Relaxed structures from a DFT study of CH2 adsorbed on Si-terminated MnP-type RhSi(011) (axes b < a < c)

They can include metastable forms and reference structures, such as a clean host or a free molecule. Learned potentials proposed many of the starting structures, and made any amorphous part.

A slab (CH2Rh48Si48), relaxed in rev-vdW-DF2 with the first 48 atoms held:
99
Lattice="13.2151 0 0 -5.5688 11.9845 0 0 0 22.5" pbc="T T F"
Si 12.645 1.027 6
Si 5.431 1.414 6
Si 7.949 4.023 6
Si 0.735 4.41 6
Si 3.253 7.019 6
Si 9.255 7.406 6
Si -1.443 10.016 6
Si 4.559 10.403 6
Rh 10.353 0.718 6.726
Rh 1.421 2.201 6.726
Rh 5.657 3.714 6.726
Rh 9.94 5.197 6.726
Rh 0.961 6.71 6.726
Rh 5.244 8.194 6.726
Rh -3.735 9.707 6.726
Rh 0.548 11.19 6.726
Rh 3.475 0.243 6.992
Rh 7.711 1.756 6.992
Rh -1.221 3.239 6.992
Rh 3.015 4.752 6.992
Rh 7.298 6.235 6.992
Rh -1.681 7.748 6.992
Rh 2.602 9.231 6.992
Rh 6.838 10.744 6.992
Si 3.701 2.543 7.718
Si 9.702 2.93 7.718
Si -0.995 5.539 7.718
Si 5.006 5.926 7.718
Si 7.524 8.535 7.718
Si 0.31 8.922 7.718
Si 2.828 11.531 7.718
Si -4.386 11.918 7.718
Si 0.161 2.173 8.795
Si 6.162 2.559 8.795
Si 8.68 5.169 8.795
Si 1.466 5.556 8.795
Si 3.984 8.165 8.795
Si -3.23 8.552 8.795
Si -0.712 11.161 8.795
Si 5.289 11.548 8.795
Rh 6.848 0.35 9.521
Rh 11.084 1.863 9.521
Rh 2.152 3.346 9.521
Rh 6.388 4.859 9.521
Rh -2.544 6.343 9.521
Rh 1.692 7.856 9.521
Rh 5.975 9.339 9.521
Rh -3.004 10.852 9.521
Rh 4.221 1.394 9.732
Rh 8.442 2.92 9.733
Rh -0.474 4.39 9.732
Rh 8.053 7.39 9.715
Rh -0.951 8.913 9.734
Rh 3.35 10.379 9.727
Rh 7.569 11.907 9.728
Rh 3.767 5.949 9.779
Si 9.125 0.705 10.477
Si 1.93 1.077 10.484
Si 4.436 3.703 10.476
Si 10.449 4.077 10.481
Si -0.275 6.699 10.48
Si 5.777 7.097 10.491
Si 8.251 9.694 10.488
Si 1.056 10.071 10.481
Si 2.273 6.765 11.649
Si 5.61 0.456 11.664
Si 11.707 0.783 11.664
Si 0.909 3.451 11.664
Si 7.002 3.784 11.666
Si 9.426 6.447 11.661
Si 4.774 9.427 11.656
Si -2.396 9.777 11.673
Rh 3.009 4.552 12.241
Rh 7.115 6.16 12.214
Rh 6.836 10.558 12.246
Rh 3.309 0.157 12.265
Rh 7.71 1.57 12.256
Rh -1.387 3.158 12.263
Rh -1.69 7.565 12.258
Rh 2.439 9.141 12.253
Rh 0.715 1.16 12.5
Rh 5.017 2.632 12.496
Rh 9.227 4.153 12.495
Rh 0.308 5.628 12.502
Rh 4.466 7.133 12.501
Rh 8.827 8.609 12.496
Rh -0.159 10.149 12.5
Rh 4.142 11.612 12.489
Si 9.936 1.935 13.04
Si 2.712 2.334 13.045
Si -1.996 5.334 13.043
Si 0.532 7.939 13.045
Si 1.843 11.321 13.03
Si 5.247 4.937 13.065
Si -4.169 10.92 13.058
Si 6.571 8.332 13.254
C 5.19 8 14.402
H 4.551 8.836 14.707
H 5.257 7.205 15.15

A slab (CH2Rh48Si48), relaxed in rev-vdW-DF2 with the first 48 atoms held:
99
Lattice="13.2151 0 0 -5.5688 11.9845 0 0 0 22.5" pbc="T T F"
Si 12.645 1.027 6
Si 5.431 1.414 6
Si 7.949 4.023 6
Si 0.735 4.41 6
Si 3.253 7.019 6
Si 9.255 7.406 6
Si -1.443 10.016 6
Si 4.559 10.403 6
Rh 10.353 0.718 6.726
Rh 1.421 2.201 6.726
Rh 5.657 3.714 6.726
Rh 9.94 5.197 6.726
Rh 0.961 6.71 6.726
Rh 5.244 8.194 6.726
Rh -3.735 9.707 6.726
Rh 0.548 11.19 6.726
Rh 3.475 0.243 6.992
Rh 7.711 1.756 6.992
Rh -1.221 3.239 6.992
Rh 3.015 4.752 6.992
Rh 7.298 6.235 6.992
Rh -1.681 7.748 6.992
Rh 2.602 9.231 6.992
Rh 6.838 10.744 6.992
Si 3.701 2.543 7.718
Si 9.702 2.93 7.718
Si -0.995 5.539 7.718
Si 5.006 5.926 7.718
Si 7.524 8.535 7.718
Si 0.31 8.922 7.718
Si 2.828 11.531 7.718
Si -4.386 11.918 7.718
Si 0.161 2.173 8.795
Si 6.162 2.559 8.795
Si 8.68 5.169 8.795
Si 1.466 5.556 8.795
Si 3.984 8.165 8.795
Si -3.23 8.552 8.795
Si -0.712 11.161 8.795
Si 5.289 11.548 8.795
Rh 6.848 0.35 9.521
Rh 11.084 1.863 9.521
Rh 2.152 3.346 9.521
Rh 6.388 4.859 9.521
Rh -2.544 6.343 9.521
Rh 1.692 7.856 9.521
Rh 5.975 9.339 9.521
Rh -3.004 10.852 9.521
Rh 4.221 1.394 9.731
Rh 8.44 2.92 9.729
Rh -0.469 4.398 9.738
Rh 3.744 5.917 9.728
Rh 8.046 7.388 9.732
Rh -0.957 8.911 9.724
Rh 7.568 11.909 9.733
Rh 3.347 10.379 9.763
Si 9.12 0.717 10.473
Si 1.929 1.081 10.483
Si 4.431 3.705 10.474
Si 10.446 4.083 10.487
Si -0.281 6.719 10.488
Si 5.749 7.077 10.48
Si 8.248 9.697 10.482
Si 1.06 10.058 10.473
Si 2.259 6.787 11.638
Si 5.613 0.459 11.664
Si 11.706 0.799 11.664
Si 0.913 3.451 11.662
Si 7.009 3.794 11.665
Si 9.442 6.463 11.672
Si 4.742 9.458 11.652
Si -2.388 9.771 11.663
Rh 3.01 4.579 12.242
Rh 3.317 0.166 12.257
Rh 7.701 1.578 12.257
Rh -1.389 3.165 12.266
Rh 7.13 6.166 12.262
Rh -1.682 7.565 12.282
Rh 2.46 9.095 12.294
Rh 6.832 10.572 12.265
Rh -0.159 10.124 12.446
Rh 0.718 1.167 12.505
Rh 5.012 2.643 12.495
Rh 9.23 4.168 12.505
Rh 0.311 5.624 12.457
Rh 4.526 7.17 12.491
Rh 8.83 8.636 12.504
Rh 4.129 11.628 12.484
Si 9.929 1.949 13.036
Si 2.713 2.348 13.041
Si 5.23 4.954 13.03
Si 6.53 8.338 13.043
Si -4.151 10.939 13.041
Si 1.821 11.32 13.028
Si -1.985 5.343 13.063
Si 0.506 7.913 13.285
C 1.952 8.293 14.343
H 2.598 7.463 14.652
H 1.924 9.108 15.072
